Relaxed structures from a DFT study of the aqueous cleavage of the Si-O bond of Si(CH=CH2)(OH)2-OSiH3 (a cluster model of a low-k film or a silane's monolayer) by water (helped by H3PO4); 3 further explicit waters

They can include metastable forms and fragments. Learned potentials proposed many of the starting structures.

The reactants' complex (2 C, 19 H, 11 O, 1 P and 2 Si atoms, singlet), relaxed in B3LYP-D4 in a continuum of water:
35
pbc="F F F"
C -0.384 -3.625 -2.817
C 0.535 -2.678 -2.567
Si 0.468 -1.533 -1.125
O 0.305 0.046 -1.585
O 1.839 -1.729 -0.255
O -0.873 -1.832 -0.245
Si -1.58 -2.288 1.165
O 2.474 1.416 -2.166
O -2.118 2.703 1.739
P -0.836 2.145 1.045
O -1.35 1.593 -0.336
O -0.386 0.907 1.907
O 0.212 3.195 0.929
O 2.727 2.455 0.339
O 2.118 0.187 1.64
O -4.224 1.199 1.813
H -1.245 -3.778 -2.157
H -0.316 -4.286 -3.688
H 1.377 -2.573 -3.266
H 1.122 0.565 -1.858
H 2.019 -1.075 0.467
H -2.717 -1.384 1.45
H -2.092 -3.672 1.019
H -0.605 -2.24 2.279
H 2.333 2.119 -2.818
H 2.644 1.881 -1.309
H -2.938 2.1 1.751
H -0.702 0.994 -0.838
H -3.954 0.266 1.768
H 1.835 2.837 0.555
H 3.385 3.113 0.611
H 2.598 0.017 2.465
H 2.522 1 1.236
H 0.582 0.624 1.826
H -4.779 1.333 1.028

The products' complex (2 C, 19 H, 11 O, 1 P and 2 Si atoms, singlet), relaxed in B3LYP-D4 in a continuum of water:
35
pbc="F F F"
C -2.49 -0.116 -2.871
C -1.83 0.949 -2.385
Si -0.202 0.861 -1.531
O 1.027 1.634 -2.3
O 0.17 -0.737 -1.335
O 2.671 -1.147 -0.599
Si 3.949 -0.222 -1.113
O -3.463 -0.881 0.457
O 1.765 -0.109 4.052
P 1.278 -0.334 2.545
O 2.215 -1.343 1.953
O 1.487 1.105 1.898
O -0.197 -0.692 2.52
O -1.151 -1.982 0.553
O -2.092 1.086 1.741
O -0.23 1.652 -0.087
H -3.457 -0.017 -3.376
H -2.09 -1.132 -2.783
H -2.285 1.941 -2.505
H 1.316 1.31 -3.167
H 1.125 -0.941 -1.109
H 3.839 -0.133 -2.586
H 3.905 1.134 -0.515
H 5.235 -0.865 -0.742
H -2.114 -1.623 0.478
H -3.157 -0.065 0.925
H 1.212 0.503 4.568
H 2.528 -1.249 0.396
H -0.745 -1.514 1.385
H -3.634 -0.597 -0.456
H -0.65 -1.581 -0.23
H -2.376 1.751 2.386
H -1.437 0.502 2.201
H -1.018 1.54 0.513
H 0.898 1.311 1.119

An intermediate (2 C, 19 H, 11 O, 1 P and 2 Si atoms, singlet), relaxed in B3LYP-D4 in a continuum of water:
35
pbc="F F F"
C 0.093 2.602 -3.022
C 0.358 1.305 -2.806
Si -0.263 0.304 -1.375
O -2.179 0.686 -2.038
O -0.671 -1.298 -1.619
O 1.281 -0.054 -0.653
Si 2.686 0.814 -0.542
O -4.102 -0.419 -0.637
O 1.016 -1.443 3.81
P 0.152 -1.208 2.528
O 0.977 -1.781 1.309
O 0.112 0.356 2.348
O -1.176 -1.857 2.667
O -2.492 -2.378 0.274
O 3.436 -0.503 3.671
O -0.807 1.061 0.019
H -0.594 3.167 -2.382
H 0.552 3.158 -3.847
H 1.068 0.803 -3.479
H -2.321 0.497 -2.979
H 0.075 -1.907 -1.511
H 3.44 0.761 -1.817
H 2.412 2.229 -0.193
H 3.494 0.189 0.534
H -3.603 -1.145 -0.175
H -4.406 0.177 0.065
H 1.96 -1.068 3.771
H 1.141 -1.15 0.542
H -2.057 -2.21 1.142
H -2.945 0.262 -1.531
H -1.826 -2.096 -0.388
H 3.506 0.372 4.086
H 3.649 -0.35 2.735
H -1.694 1.448 0.023
H -0.273 0.68 1.471

An intermediate (2 C, 19 H, 11 O, 1 P and 2 Si atoms, singlet), relaxed in B3LYP-D4 in a continuum of water:
35
pbc="F F F"
C 0.004 2.421 -3.415
C 0.42 1.271 -2.861
Si -0.385 0.413 -1.406
O -2.059 0.744 -1.866
O -0.656 -1.27 -1.538
O 1.259 0.02 -0.669
Si 2.626 0.925 -0.528
O -3.989 -0.268 -0.331
O 0.877 -1.619 3.703
P 0.118 -1.275 2.382
O 1.039 -1.713 1.19
O 0.026 0.291 2.343
O -1.207 -1.967 2.368
O -2.419 -2.211 0.123
O 3.304 -0.684 3.714
O -0.718 1.198 0.077
H -0.897 2.938 -3.066
H 0.549 2.904 -4.235
H 1.34 0.825 -3.265
H -2.262 0.532 -2.788
H 0.148 -1.803 -1.441
H 3.518 0.743 -1.701
H 2.317 2.37 -0.389
H 3.35 0.472 0.689
H -3.136 -1.466 0.047
H -4.142 0.325 0.421
H 1.823 -1.249 3.748
H 1.156 -1.029 0.43
H -1.966 -2.125 1.041
H -3.32 0.198 -0.915
H -1.716 -1.927 -0.559
H 3.411 0.08 4.303
H 3.475 -0.335 2.822
H -1.609 1.578 0.12
H -0.279 0.692 1.449
